Relaxed structures: Fd-3m Si(111) on R-3m Ba3As2O8(0001)

7 cells of Si(111) on 3 of Ba3As2O8(0001), with [2-31] along [10-10]; the film is strained by −1.9% and −1.9% in the plane and +1.1% along its normal. The learned potential PET-MAD placed the film on the substrate, for up to three pairs of terminations. DFT then relaxed up to 6 Å on each side of the interface, with the rest of the substrate held and the rest of the film rigid, and the same atoms of each slab alone.

The interface (As18Ba27H7O72Si112), relaxed in r2SCAN+rVV10:
236
Lattice="0 9.9625 0 -8.6278 -4.9813 0 0 0 60.48" pbc="T T F"
Ba -5.747 -0.002 6.77
Ba -8.623 4.979 6.77
Ba -2.872 4.979 6.77
O -7.117 -2.513 7.208
O -2.89 0.076 7.198
O -7.248 2.444 7.205
O -1.496 2.444 7.205
O -4.241 2.469 7.208
O -5.766 5.057 7.198
O -0.015 5.057 7.198
O -4.372 7.425 7.205
O -1.365 7.45 7.208
As -2.875 1.66 7.798
As -5.751 6.641 7.798
As 0.001 6.641 7.798
O -5.752 -0.003 9.226
O -2.876 4.978 9.226
O 0 9.959 9.226
Ba -8.626 -1.656 9.284
Ba -2.874 -1.656 9.284
Ba -5.75 3.325 9.284
O -2.876 1.651 9.494
O -5.752 6.632 9.494
O 0 6.632 9.494
As -5.752 0 10.919
As 0 0 10.919
As -2.876 4.981 10.919
O -7.14 -0.802 11.475
O -4.364 -0.801 11.475
O -1.388 -0.801 11.475
O -5.752 1.603 11.475
O 0 1.603 11.475
O -7.24 4.18 11.475
O -4.264 4.18 11.475
O -1.488 4.18 11.475
O -2.876 6.584 11.475
Ba -5.752 -3.321 12.043
Ba -2.876 1.66 12.043
Ba 0 6.642 12.043
Ba -2.876 -1.66 13.69
Ba -5.752 3.321 13.69
Ba 0 3.321 13.69
O -7.24 -4.18 14.258
O -5.752 -1.603 14.258
O -7.14 0.801 14.258
O -4.364 0.802 14.258
O -1.388 0.801 14.258
O -2.876 3.378 14.258
O -4.264 5.783 14.258
O -1.488 5.783 14.258
O 0 8.36 14.258
As -5.752 0 14.838
As 0 0 14.838
As -2.876 4.981 14.838
O -2.876 -1.66 16.269
O -5.752 3.321 16.269
O 0 3.321 16.269
Ba -5.752 -3.321 16.4
Ba -2.876 1.66 16.4
Ba 0 6.642 16.4
O -5.752 0 16.532
O 0 0 16.532
O -2.876 4.981 16.532
As -2.876 -1.66 17.963
As -5.752 3.321 17.963
As 0 3.321 17.963
O -7.24 -2.462 18.543
O -4.264 -2.462 18.543
O -2.876 -0.057 18.543
O -7.14 2.519 18.543
O -4.364 2.519 18.543
O -1.388 2.519 18.543
O -5.752 4.924 18.543
O 0 4.924 18.543
O -1.488 7.501 18.543
Ba -5.752 0 19.111
Ba 0 0 19.111
Ba -2.876 4.981 19.111
Ba -5.752 -3.321 20.758
Ba -2.876 1.66 20.758
Ba 0 6.642 20.758
O -8.612 -3.27 21.289
O -7.225 -0.868 21.32
O -4.254 -0.88 21.339
O -5.738 1.714 21.293
O -7.116 4.109 21.325
O -4.346 4.105 21.348
O -1.374 4.116 21.316
O -2.862 6.695 21.304
O -1.48 9.09 21.357
As -8.615 -1.674 21.853
As -5.736 3.303 21.883
As -2.867 8.284 21.894
O -2.889 1.524 23.314
O -8.623 1.667 23.351
O -5.751 6.435 23.356
O -8.616 -1.709 23.538
Ba -5.712 0.047 23.501
Ba -8.56 4.97 23.516
Ba -2.849 5.025 23.51
O -5.751 3.232 23.573
O -2.895 8.213 23.584
As -2.826 1.599 25.001
As -8.602 1.68 25.045
As -5.733 6.575 25.045
O -5.699 -1.762 25.513
O -2.819 3.209 25.528
O -1.462 0.803 25.596
O -7.218 0.886 25.62
O -8.609 3.263 25.643
O -1.343 5.861 25.645
O -4.199 0.844 25.657
O -7.11 5.828 25.694
O -4.358 5.81 25.683
Ba -8.565 -1.603 25.984
Ba -5.607 3.228 26.049
Ba -2.896 8.259 26.06
Si -7.899 4.524 28.358
Si -1.815 2.501 28.695
Si -6.772 -1.967 28.885
Si -1.309 0.331 28.99
Si -4.377 5.237 29.396
Si -7.658 2.586 29.546
Si -3.79 3.069 29.61
Si -6.576 5.855 29.807
Si -5.564 1.691 29.928
Si -0.485 5.895 29.949
Si -2.917 -0.982 30.031
Si -0.156 3.575 29.958
Si -2.68 6.646 30.032
Si -5.26 -0.616 30.067
Si -4.569 2.478 32.123
Si -6.919 5.399 32.123
Si -2.091 -0.38 32.215
Si -8.269 1.774 32.161
Si -0.746 3.236 32.208
Si -5.683 -0.994 32.33
Si -3.253 6.09 32.284
Si -0.377 1.072 32.965
Si -6.593 3.249 32.986
Si -2.856 3.908 32.98
Si -7.771 -0.313 33.082
Si -4.061 0.425 33.112
Si -5.319 6.798 33.057
Si -1.617 7.501 33.11
Si -7.759 -0.297 35.4
Si -4.062 0.415 35.4
Si -0.364 1.127 35.4
Si -6.527 3.261 35.4
Si -2.829 3.973 35.4
Si -5.294 6.819 35.4
Si -1.597 7.531 35.4
Si -7.348 -2.431 36.218
Si -3.651 -1.72 36.218
Si -6.116 1.127 36.218
Si -2.418 1.839 36.218
Si -8.581 3.973 36.218
Si -4.883 4.685 36.218
Si -1.185 5.397 36.218
Si -7.348 -2.431 38.569
Si -3.651 -1.72 38.569
Si -6.116 1.127 38.569
Si -2.418 1.838 38.569
Si -8.581 3.973 38.569
Si -4.883 4.685 38.569
Si -1.186 5.396 38.569
Si -5.705 -1.008 39.387
Si -2.007 -0.296 39.387
Si -8.17 1.838 39.387
Si -4.472 2.55 39.387
Si -0.775 3.262 39.387
Si -6.937 5.397 39.387
Si -3.24 6.108 39.387
Si -5.705 -1.008 41.738
Si -2.007 -0.297 41.738
Si -8.17 1.838 41.738
Si -4.473 2.55 41.738
Si -0.775 3.261 41.738
Si -6.938 5.396 41.738
Si -3.24 6.108 41.738
Si -7.759 -0.296 42.555
Si -4.061 0.415 42.555
Si -0.364 1.127 42.555
Si -6.527 3.262 42.555
Si -2.829 3.973 42.555
Si -5.294 6.82 42.555
Si -1.596 7.531 42.555
Si -7.759 -0.297 44.906
Si -4.062 0.415 44.906
Si -0.364 1.127 44.906
Si -6.527 3.261 44.906
Si -2.829 3.973 44.906
Si -5.294 6.819 44.906
Si -1.597 7.531 44.906
Si -7.348 -2.431 45.724
Si -3.651 -1.72 45.724
Si -6.116 1.127 45.724
Si -2.418 1.839 45.724
Si -8.581 3.973 45.724
Si -4.883 4.685 45.724
Si -1.185 5.397 45.724
Si -7.35 -2.437 48.068
Si -3.653 -1.725 48.068
Si -6.118 1.121 48.068
Si -2.42 1.833 48.068
Si -8.583 3.968 48.068
Si -4.885 4.679 48.068
Si -1.188 5.391 48.068
Si -5.708 -1.013 48.88
Si -2.01 -0.301 48.88
Si -8.173 1.834 48.88
Si -4.475 2.545 48.88
Si -0.777 3.257 48.88
Si -6.94 5.392 48.88
Si -3.243 6.103 48.88
Si -5.706 -1.012 51.225
Si -2.008 -0.3 51.225
Si -8.171 1.835 51.225
Si -4.473 2.546 51.225
Si -0.776 3.258 51.225
Si -6.939 5.393 51.225
Si -3.241 6.104 51.225
Si -7.761 -0.3 52.017
Si -4.063 0.411 52.017
Si -0.366 1.123 52.017
Si -6.529 3.258 52.017
Si -2.831 3.969 52.017
Si -5.296 6.816 52.017
Si -1.598 7.527 52.017
H -7.764 -0.301 53.51
H -4.067 0.41 53.51
H -0.369 1.122 53.51
H -6.532 3.257 53.51
H -2.834 3.968 53.51
H -5.299 6.815 53.51
H -1.601 7.526 53.51

The strained slab of Fd-3m Si(111) alone (H7Si112), relaxed in r2SCAN+rVV10:
119
Lattice="0 9.9625 0 -8.6278 -4.9813 0 0 0 38.4" pbc="T T F"
Si -6.891 -2.305 6.628
Si -3.246 -1.609 7.368
Si -5.649 1.188 7.39
Si -1.917 1.996 7.42
Si -8.106 4.141 7.378
Si -4.478 4.82 7.436
Si -0.695 5.476 7.423
Si -5.389 -1.023 7.881
Si -0.126 3.321 7.878
Si -6.528 5.708 7.862
Si -1.572 -0.181 7.952
Si -7.696 1.979 7.964
Si -4.02 2.661 7.987
Si -2.775 6.217 7.968
Si -6.49 5.498 10.244
Si -5.264 -0.91 10.255
Si -1.559 -0.192 10.327
Si -7.726 1.925 10.335
Si -4.031 2.647 10.349
Si -0.327 3.356 10.257
Si -2.806 6.205 10.339
Si -8.532 -3.749 11.105
Si -7.312 -0.216 11.11
Si -3.628 0.498 11.107
Si -6.091 3.377 11.105
Si -2.366 4.067 11.108
Si -4.866 6.925 11.108
Si -1.153 7.63 11.118
Si -8.547 -3.758 13.464
Si -7.315 -0.2 13.464
Si -3.617 0.512 13.464
Si -6.082 3.358 13.464
Si -2.385 4.07 13.464
Si -4.85 6.916 13.464
Si -1.152 7.628 13.464
Si -6.904 -2.334 14.282
Si -3.206 -1.623 14.282
Si -5.671 1.224 14.282
Si -1.974 1.935 14.282
Si -8.136 4.07 14.282
Si -4.439 4.782 14.282
Si -0.741 5.494 14.282
Si -6.904 -2.334 16.633
Si -3.206 -1.623 16.633
Si -5.671 1.224 16.633
Si -1.974 1.935 16.633
Si -8.137 4.07 16.633
Si -4.439 4.782 16.633
Si -0.741 5.493 16.633
Si -5.26 -0.911 17.451
Si -1.563 -0.199 17.451
Si -7.725 1.935 17.451
Si -4.028 2.647 17.451
Si -0.33 3.359 17.451
Si -6.493 5.494 17.451
Si -2.795 6.205 17.451
Si -5.261 -0.911 19.802
Si -1.563 -0.2 19.802
Si -7.726 1.935 19.802
Si -4.028 2.647 19.802
Si -0.331 3.358 19.802
Si -6.493 5.493 19.802
Si -2.796 6.205 19.802
Si -8.547 -3.757 20.619
Si -7.315 -0.199 20.619
Si -3.617 0.512 20.619
Si -6.082 3.359 20.619
Si -2.384 4.07 20.619
Si -4.849 6.917 20.619
Si -1.152 7.628 20.619
Si -8.547 -3.758 22.97
Si -7.315 -0.2 22.97
Si -3.617 0.512 22.97
Si -6.082 3.358 22.97
Si -2.385 4.07 22.97
Si -4.85 6.916 22.97
Si -1.152 7.628 22.97
Si -6.904 -2.334 23.788
Si -3.206 -1.623 23.788
Si -5.671 1.224 23.788
Si -1.974 1.935 23.788
Si -8.136 4.07 23.788
Si -4.439 4.782 23.788
Si -0.741 5.494 23.788
Si -6.906 -2.34 26.132
Si -3.208 -1.628 26.132
Si -5.673 1.218 26.132
Si -1.976 1.93 26.132
Si -8.138 4.065 26.132
Si -4.441 4.776 26.132
Si -0.743 5.488 26.132
Si -5.263 -0.916 26.945
Si -1.565 -0.204 26.945
Si -7.728 1.93 26.945
Si -4.031 2.642 26.945
Si -0.333 3.354 26.945
Si -6.496 5.489 26.945
Si -2.798 6.2 26.945
Si -5.261 -0.915 29.289
Si -1.564 -0.203 29.289
Si -7.726 1.931 29.289
Si -4.029 2.643 29.289
Si -0.331 3.355 29.289
Si -6.494 5.489 29.289
Si -2.796 6.201 29.289
Si -8.549 -3.762 30.081
Si -7.316 -0.204 30.081
Si -3.619 0.508 30.081
Si -6.084 3.354 30.081
Si -2.386 4.066 30.081
Si -4.851 6.912 30.081
Si -1.154 7.624 30.081
H -8.552 -3.763 31.574
H -7.32 -0.204 31.574
H -3.622 0.507 31.574
H -6.087 3.354 31.574
H -2.389 4.065 31.574
H -4.855 6.912 31.574
H -1.157 7.623 31.574
